Relaxed surfaces of Pt6Si5 (P21/m)

Miller indices refer to the conventional cell with roughly a = 6.2 Å, b = 3.5 Å, c = 15.5 Å, beta = 93.4°. A slab's termination, or an adsorbate's site, needn't be the most stable one. Unless it was free, the lattice is the bulk crystal's, which may come from another functional.

A (001) slab (12 Pt and 10 Si atoms), relaxed in RPBE:
22
Lattice="3.5579 0 0 0 6.2744 0 0 0 28.2155" pbc="T T F"
Pt 2.668 1.586 7.317
Si 2.668 5.477 7.409
Pt 0.889 3.909 7.462
Si 0.889 1.857 8.842
Si 0.889 4.723 9.699
Pt 2.668 0.204 9.794
Pt 0.889 1.934 11.288
Pt 2.668 4.255 11.39
Si 2.668 0.463 12.27
Si 0.889 3.597 13.087
Pt 0.889 1.242 14.073
Pt 2.668 5.032 14.143
Si 2.668 2.677 15.129
Si 0.889 5.812 15.945
Pt 0.889 2.019 16.825
Pt 2.668 4.34 16.928
Pt 0.889 6.07 18.422
Si 2.668 1.551 18.516
Si 2.668 4.417 19.373
Si 0.889 0.797 20.807
Pt 2.668 2.366 20.753
Pt 0.889 4.688 20.899

A (001) slab with H added as an adsorbate (1 H, 24 Pt and 20 Si atoms), relaxed in RPBE with the first 24 atoms held:
45
Lattice="-7.1158 0 0 -3.5579 -6.2744 0 0 0 28.2155" pbc="T T F"
Pt -8.005 -4.688 6.067
Pt -4.447 -4.688 6.067
Pt -6.226 -2.366 6.212
Pt -2.668 -2.366 6.212
Si -4.447 -0.797 6.159
Si -0.889 -0.797 6.159
Si -6.226 -4.417 7.592
Si -2.668 -4.417 7.592
Si -6.226 -1.551 8.449
Si -2.668 -1.551 8.449
Pt -8.005 -6.07 8.544
Pt -4.447 -6.07 8.544
Pt -6.226 -4.34 10.038
Pt -2.668 -4.34 10.038
Pt -8.005 -2.019 10.14
Pt -4.447 -2.019 10.14
Si -8.005 -5.812 11.02
Si -4.447 -5.812 11.02
Si -6.226 -2.677 11.837
Si -2.668 -2.677 11.837
Pt -9.784 -5.032 12.823
Pt -6.226 -5.032 12.823
Pt -4.447 -1.242 12.893
Pt -0.889 -1.242 12.893
Si -8 -3.599 13.865
Si -4.452 -3.599 13.865
Si -6.226 -0.459 14.674
Si -2.668 -0.475 14.708
Pt -6.226 -4.312 15.602
Pt -2.668 -4.228 15.565
Pt -7.992 -1.938 15.665
Pt -4.461 -1.938 15.665
Pt -6.226 -0.184 17.145
Pt -2.668 -0.246 17.246
Si -8.011 -4.695 17.252
Si -4.442 -4.695 17.252
Si -8.012 -1.834 18.095
Si -4.441 -1.834 18.095
Si -9.784 -5.407 19.507
Pt -7.989 -3.859 19.478
Pt -4.463 -3.859 19.478
Si -6.226 -5.44 19.572
Pt -6.226 -1.517 19.604
Pt -2.668 -1.532 19.741
H -2.668 -2.137 21.232

A (001) slab with H added as an adsorbate (1 H, 24 Pt and 20 Si atoms), relaxed in RPBE with the first 24 atoms held:
45
Lattice="-7.1158 0 0 -3.5579 -6.2744 0 0 0 28.2155" pbc="T T F"
Pt -8.005 -4.688 6.067
Pt -4.447 -4.688 6.067
Pt -6.226 -2.366 6.212
Pt -2.668 -2.366 6.212
Si -4.447 -0.797 6.159
Si -0.889 -0.797 6.159
Si -6.226 -4.417 7.592
Si -2.668 -4.417 7.592
Si -6.226 -1.551 8.449
Si -2.668 -1.551 8.449
Pt -8.005 -6.07 8.544
Pt -4.447 -6.07 8.544
Pt -6.226 -4.34 10.038
Pt -2.668 -4.34 10.038
Pt -8.005 -2.019 10.14
Pt -4.447 -2.019 10.14
Si -8.005 -5.812 11.02
Si -4.447 -5.812 11.02
Si -6.226 -2.677 11.837
Si -2.668 -2.677 11.837
Pt -9.784 -5.032 12.823
Pt -6.226 -5.032 12.823
Pt -4.447 -1.242 12.893
Pt -0.889 -1.242 12.893
Si -8.005 -3.597 13.834
Si -4.447 -3.596 13.899
Si -6.198 -0.467 14.695
Si -2.696 -0.467 14.695
Pt -6.27 -4.271 15.579
Pt -2.625 -4.271 15.579
Pt -8.005 -1.918 15.616
Pt -4.447 -1.961 15.729
Si -4.447 -4.618 17.219
Pt -6.241 -0.215 17.195
Pt -2.654 -0.215 17.195
Si -8.005 -4.759 17.276
Si -8.005 -1.943 17.973
Si -4.447 -1.694 18.268
Si -9.832 -5.4 19.516
Si -6.178 -5.4 19.516
Pt -8.005 -3.906 19.487
Pt -4.447 -3.789 19.469
Pt -6.45 -1.497 19.7
Pt -2.445 -1.497 19.7
H -8.005 -1.773 20.748

A (001) slab (24 Pt and 20 Si atoms), relaxed in RPBE with the first 24 atoms held:
44
Lattice="-7.1158 0 0 -3.5579 -6.2744 0 0 0 28.2155" pbc="T T F"
Pt -8.005 -4.688 6.067
Pt -4.447 -4.688 6.067
Pt -6.226 -2.366 6.212
Pt -2.668 -2.366 6.212
Si -4.447 -0.797 6.159
Si -0.889 -0.797 6.159
Si -6.226 -4.417 7.592
Si -2.668 -4.417 7.592
Si -6.226 -1.551 8.449
Si -2.668 -1.551 8.449
Pt -8.005 -6.07 8.544
Pt -4.447 -6.07 8.544
Pt -6.226 -4.34 10.038
Pt -2.668 -4.34 10.038
Pt -8.005 -2.019 10.14
Pt -4.447 -2.019 10.14
Si -8.005 -5.812 11.02
Si -4.447 -5.812 11.02
Si -6.226 -2.677 11.837
Si -2.668 -2.677 11.837
Pt -9.784 -5.032 12.823
Pt -6.226 -5.032 12.823
Pt -4.447 -1.242 12.893
Pt -0.889 -1.242 12.893
Si -8.005 -3.595 13.879
Si -4.447 -3.595 13.879
Si -6.226 -0.46 14.691
Si -2.668 -0.461 14.691
Pt -6.226 -4.247 15.571
Pt -2.668 -4.246 15.573
Pt -8.003 -1.928 15.675
Pt -4.449 -1.928 15.675
Pt -6.226 -0.204 17.165
Pt -2.668 -0.205 17.165
Si -8.003 -4.723 17.261
Si -4.449 -4.723 17.261
Si -8.006 -1.849 18.12
Si -4.447 -1.849 18.12
Si -9.784 -5.46 19.548
Pt -7.996 -3.9 19.496
Pt -4.457 -3.9 19.496
Si -6.226 -5.475 19.567
Pt -6.226 -1.571 19.648
Pt -2.668 -1.579 19.652
